Relaxed structures: Fm-3m Pt(111) on Pmc21 AlGaN2(110) [wurtzite (10-10)]

15 cells of Pt(111) on 3 of AlGaN2(110), with [01-1] along [1-11]; the film is strained by −1.3% and −3.5% in the plane and +3.4% along its normal. The learned potential PET-MAD placed the film on the substrate, for up to three pairs of terminations. DFT then relaxed up to 6 Å on each side of the interface, with the rest of the substrate held and the rest of the film rigid, and the same atoms of each slab alone.

The interface (Al42Ga42N84Pt90), relaxed in r2SCAN+rVV10:
258
Lattice="5.0877 6.2776 0 -10.1755 6.2776 0 0 0 44.8" pbc="T T F"
N -4.49 3.94 6.845
N 0.598 3.94 6.845
N -9.512 7.01 6.847
N -4.424 7.01 6.847
N 0.664 7.01 6.847
N -4.49 10.217 6.845
Ga -2.697 3.917 7.069
Ga 2.391 3.917 7.069
Al -7.765 7.046 7.069
Al -2.677 7.046 7.069
Al 2.41 7.046 7.069
Ga -2.696 10.195 7.069
Ga 0.029 2.321 7.621
Al -5.067 5.492 7.628
Al 0.021 5.492 7.628
Ga -5.059 8.599 7.621
Ga 0.029 8.599 7.621
Al -5.067 11.77 7.628
N -1.926 2.312 7.721
N -6.957 5.51 7.66
N -1.869 5.51 7.66
N 3.219 5.51 7.66
N -7.013 8.59 7.721
N -1.926 8.59 7.721
N 0.655 2.307 9.542
N -4.51 5.511 9.501
N 0.578 5.511 9.501
N -4.433 8.585 9.542
N 0.655 8.585 9.542
N -4.51 11.789 9.501
Al -2.553 2.336 9.562
Ga -7.652 5.49 9.562
Ga -2.564 5.49 9.562
Ga 2.524 5.49 9.562
Al -7.641 8.614 9.562
Al -2.553 8.614 9.562
Al 0.013 0.779 10.413
Ga -5.071 3.901 10.415
N -1.951 3.882 10.439
Ga 0.016 3.901 10.415
N 3.137 3.882 10.439
N -6.972 7.082 10.403
Al -5.074 7.056 10.413
N -1.885 7.082 10.403
Al 0.013 7.056 10.413
N 3.203 7.082 10.403
Ga -5.071 10.179 10.415
N -1.951 10.16 10.439
N 0.58 0.807 12.218
Al -2.544 3.909 12.239
Al 2.544 3.909 12.239
Ga -7.634 7.059 12.232
N -4.507 7.085 12.218
Ga -2.546 7.059 12.232
N 0.58 7.085 12.218
Ga 2.542 7.06 12.232
Al -2.544 10.186 12.239
N -4.433 3.876 12.258
N 0.655 3.876 12.258
N -4.433 10.154 12.258
Al 0 2.348 13.141
N -1.889 2.38 13.123
Ga -5.09 5.475 13.148
Ga -0.002 5.475 13.148
Al -5.088 8.626 13.141
Al 0 8.626 13.141
N -6.977 8.658 13.123
N -1.889 8.658 13.123
Ga -5.09 11.752 13.148
N -7.051 5.449 13.163
N -1.963 5.449 13.163
N 3.124 5.449 13.163
N 0.58 2.379 14.938
N -4.507 8.657 14.938
N 0.58 8.657 14.938
Ga -2.546 2.354 14.952
N -4.433 5.448 14.978
N 0.655 5.448 14.978
Al -7.632 5.481 14.959
Al -2.544 5.481 14.959
Al 2.544 5.481 14.959
Ga -7.634 8.632 14.952
Ga -2.546 8.632 14.952
N -4.433 11.726 14.978
N -1.889 3.952 15.842
N 3.199 3.952 15.842
N -1.889 10.23 15.842
Ga -0.002 0.769 15.868
Al -5.088 3.92 15.861
Al 0 3.92 15.861
N -7.051 7.022 15.883
Ga -5.09 7.047 15.868
N -1.963 7.022 15.883
Ga -0.002 7.047 15.868
N 3.124 7.022 15.883
Al -5.088 10.198 15.861
Ga -2.546 3.926 17.672
Ga 2.542 3.926 17.672
N -4.507 3.951 17.657
N 0.58 3.951 17.657
N -9.52 7.02 17.698
N -4.433 7.02 17.698
N 0.655 7.02 17.698
Al -7.632 7.053 17.679
Al -2.544 7.053 17.679
Al 2.544 7.053 17.679
N -4.507 10.229 17.657
Ga -2.546 10.204 17.672
N -1.963 2.316 18.603
Ga -0.002 2.341 18.588
N -6.977 5.524 18.562
Al -5.088 5.492 18.581
N -1.889 5.524 18.562
Al 0 5.492 18.581
N 3.199 5.524 18.562
N -7.051 8.594 18.603
Ga -5.09 8.619 18.588
N -1.963 8.594 18.603
Ga -0.002 8.619 18.588
Al -5.088 11.77 18.581
Al -2.542 2.338 20.416
N 0.642 2.312 20.412
Ga -7.643 5.505 20.374
N -4.489 5.526 20.365
Ga -2.532 5.51 20.41
N 0.58 5.525 20.381
Ga 2.537 5.498 20.408
Al -7.642 8.627 20.382
N -4.422 8.604 20.402
Al -2.533 8.625 20.402
N 0.657 8.591 20.418
N -4.513 11.802 20.367
N -6.964 7.101 21.232
Al -0.027 0.779 21.285
Ga -5.085 3.921 21.276
N -1.96 3.889 21.331
Ga -0.006 3.914 21.295
N 3.122 3.875 21.32
Al -5.075 7.072 21.264
N -1.873 7.111 21.328
Al 0.016 7.066 21.318
N 3.173 7.083 21.346
Ga -5.104 10.193 21.277
N -1.949 10.183 21.289
Ga -7.647 7.112 23.042
N -4.456 7.092 23.042
N 0.592 0.802 23.05
N -4.432 3.909 23.099
Al -2.557 3.91 23.136
N 0.682 3.891 23.103
Al 2.561 3.864 23.139
N 0.6 7.09 23.136
N -4.406 10.182 23.074
Al -2.55 10.238 23.072
Ga -2.529 7.115 23.193
Ga 2.554 7.036 23.25
N -7.079 5.528 23.891
N -6.841 8.609 23.908
Al 0.061 2.344 23.968
N -1.806 2.406 23.979
N 3.179 5.362 24.026
Ga -5.119 5.515 23.952
N -1.972 5.462 23.994
Ga -0.016 5.47 24.029
Al -4.974 8.639 23.97
Al 0.024 8.665 24.019
N -1.839 8.782 23.974
Ga -5.039 11.752 24.053
Pt -7.872 5.845 25.821
Pt 2.839 4.526 26.023
Pt -2.558 5.241 26.01
Pt -6.535 8.161 25.97
Pt -1.971 9.583 26.003
Pt -1.657 2.673 26.073
Pt 1.082 2.339 26.21
Pt -3.745 7.686 26.206
Pt -4.676 10.182 26.206
Pt -4.311 3.071 26.27
Pt 0.146 4.805 26.37
Pt -5.249 5.559 26.366
Pt 4.665 6.475 26.389
Pt 1.813 6.905 26.422
Pt -0.869 7.252 26.454
Pt -7.421 9.197 28.413
Pt -2.992 10.814 28.379
Pt -2.674 3.692 28.478
Pt -6.427 6.67 28.486
Pt -1.647 1.184 28.645
Pt 0.023 3.247 28.63
Pt -5.433 4.094 28.648
Pt -3.695 6.179 28.585
Pt -9.06 7.036 28.553
Pt -4.739 8.717 28.596
Pt 1.731 5.362 28.695
Pt -1.002 5.766 28.724
Pt 0.691 7.888 28.743
Pt -2.058 8.304 28.661
Pt -5.713 11.224 28.657
Pt -2.829 2.141 30.95
Pt 1.591 3.781 30.934
Pt -3.854 4.634 30.92
Pt -6.586 5.083 30.91
Pt -4.879 7.147 30.933
Pt -7.571 7.58 30.861
Pt -3.196 9.277 30.934
Pt -5.896 9.657 30.936
Pt -4.168 11.757 30.912
Pt -0.103 1.687 30.956
Pt -1.142 4.203 30.96
Pt 3.28 5.897 30.983
Pt 0.552 6.304 31.019
Pt -2.189 6.744 30.979
Pt -0.487 8.839 30.993
Pt 1.409 2.223 33.274
Pt -1.304 2.641 33.274
Pt -4.018 3.059 33.274
Pt 3.105 4.315 33.274
Pt 0.392 4.734 33.274
Pt -2.322 5.152 33.274
Pt -5.035 5.571 33.274
Pt -7.749 5.989 33.274
Pt 4.801 6.408 33.274
Pt 2.088 6.826 33.274
Pt -0.626 7.245 33.274
Pt -3.339 7.663 33.274
Pt -6.053 8.082 33.274
Pt -1.643 9.756 33.274
Pt -4.357 10.174 33.274
Pt -1.532 1.111 35.606
Pt 0.164 3.204 35.606
Pt -2.549 3.622 35.606
Pt -5.263 4.041 35.606
Pt 1.86 5.296 35.606
Pt -0.853 5.715 35.606
Pt -3.567 6.133 35.606
Pt -6.28 6.552 35.606
Pt -8.994 6.97 35.606
Pt 0.843 7.807 35.606
Pt -1.871 8.226 35.606
Pt -4.584 8.644 35.606
Pt -7.298 9.063 35.606
Pt -2.888 10.737 35.606
Pt -5.602 11.156 35.606
Pt -0.062 1.67 37.98
Pt -2.776 2.089 37.98
Pt 1.634 3.763 37.98
Pt -1.08 4.181 37.98
Pt -3.793 4.6 37.98
Pt -6.507 5.019 37.98
Pt 3.33 5.856 37.98
Pt 0.616 6.274 37.98
Pt -2.098 6.693 37.98
Pt -4.811 7.111 37.98
Pt -7.524 7.53 37.98
Pt -0.401 8.785 37.98
Pt -3.115 9.204 37.98
Pt -5.829 9.622 37.98
Pt -4.133 11.715 37.98

The strained slab of Fm-3m Pt(111) alone (Pt90), relaxed in r2SCAN+rVV10:
90
Lattice="5.0877 6.2776 0 -10.1755 6.2776 0 0 0 25.6" pbc="T T F"
Pt 1.01 2.318 6.961
Pt -1.704 2.737 6.961
Pt -4.417 3.156 6.96
Pt 2.706 4.411 6.961
Pt -0.008 4.83 6.961
Pt -2.721 5.248 6.961
Pt -5.435 5.667 6.96
Pt -8.148 6.085 6.961
Pt 4.402 6.504 6.961
Pt 1.688 6.922 6.96
Pt -1.025 7.34 6.96
Pt -3.739 7.759 6.961
Pt -6.452 8.178 6.961
Pt -2.043 9.852 6.961
Pt -4.756 10.27 6.961
Pt -1.81 1.19 9.321
Pt -0.114 3.283 9.321
Pt -2.827 3.701 9.321
Pt -5.541 4.12 9.32
Pt 1.582 5.375 9.321
Pt -1.131 5.794 9.321
Pt -3.845 6.212 9.321
Pt -6.558 6.631 9.321
Pt -9.272 7.049 9.321
Pt 0.565 7.886 9.32
Pt -2.149 8.305 9.321
Pt -4.862 8.723 9.321
Pt -7.576 9.142 9.321
Pt -3.166 10.816 9.321
Pt -5.88 11.235 9.321
Pt -0.216 1.746 11.645
Pt -2.93 2.164 11.645
Pt 1.48 3.838 11.645
Pt -1.234 4.257 11.645
Pt -3.947 4.675 11.645
Pt -6.661 5.094 11.645
Pt 3.176 5.931 11.645
Pt 0.462 6.349 11.645
Pt -2.251 6.768 11.645
Pt -4.965 7.186 11.645
Pt -7.678 7.605 11.645
Pt -0.555 8.86 11.645
Pt -3.269 9.279 11.645
Pt -5.982 9.697 11.645
Pt -4.287 11.79 11.645
Pt 1.339 2.294 13.965
Pt -1.374 2.712 13.965
Pt -4.088 3.131 13.965
Pt 3.035 4.387 13.965
Pt 0.322 4.805 13.965
Pt -2.392 5.224 13.965
Pt -5.105 5.642 13.965
Pt -7.819 6.061 13.965
Pt 4.731 6.479 13.965
Pt 2.018 6.898 13.965
Pt -0.696 7.316 13.965
Pt -3.409 7.735 13.965
Pt -6.123 8.153 13.965
Pt -1.714 9.827 13.965
Pt -4.427 10.246 13.965
Pt -1.602 1.183 16.297
Pt 0.094 3.275 16.297
Pt -2.619 3.694 16.297
Pt -5.333 4.112 16.297
Pt 1.79 5.368 16.297
Pt -0.923 5.786 16.297
Pt -3.637 6.205 16.297
Pt -6.35 6.623 16.297
Pt -9.064 7.042 16.297
Pt 0.773 7.879 16.297
Pt -1.941 8.297 16.297
Pt -4.654 8.716 16.297
Pt -7.368 9.134 16.297
Pt -2.958 10.809 16.297
Pt -5.672 11.227 16.297
Pt -0.132 1.742 18.671
Pt -2.846 2.16 18.671
Pt 1.564 3.834 18.671
Pt -1.15 4.253 18.671
Pt -3.864 4.671 18.671
Pt -6.577 5.09 18.671
Pt 3.259 5.927 18.671
Pt 0.546 6.346 18.671
Pt -2.168 6.764 18.671
Pt -4.881 7.183 18.671
Pt -7.595 7.601 18.671
Pt -0.472 8.857 18.671
Pt -3.185 9.275 18.671
Pt -5.899 9.694 18.671
Pt -4.203 11.786 18.671
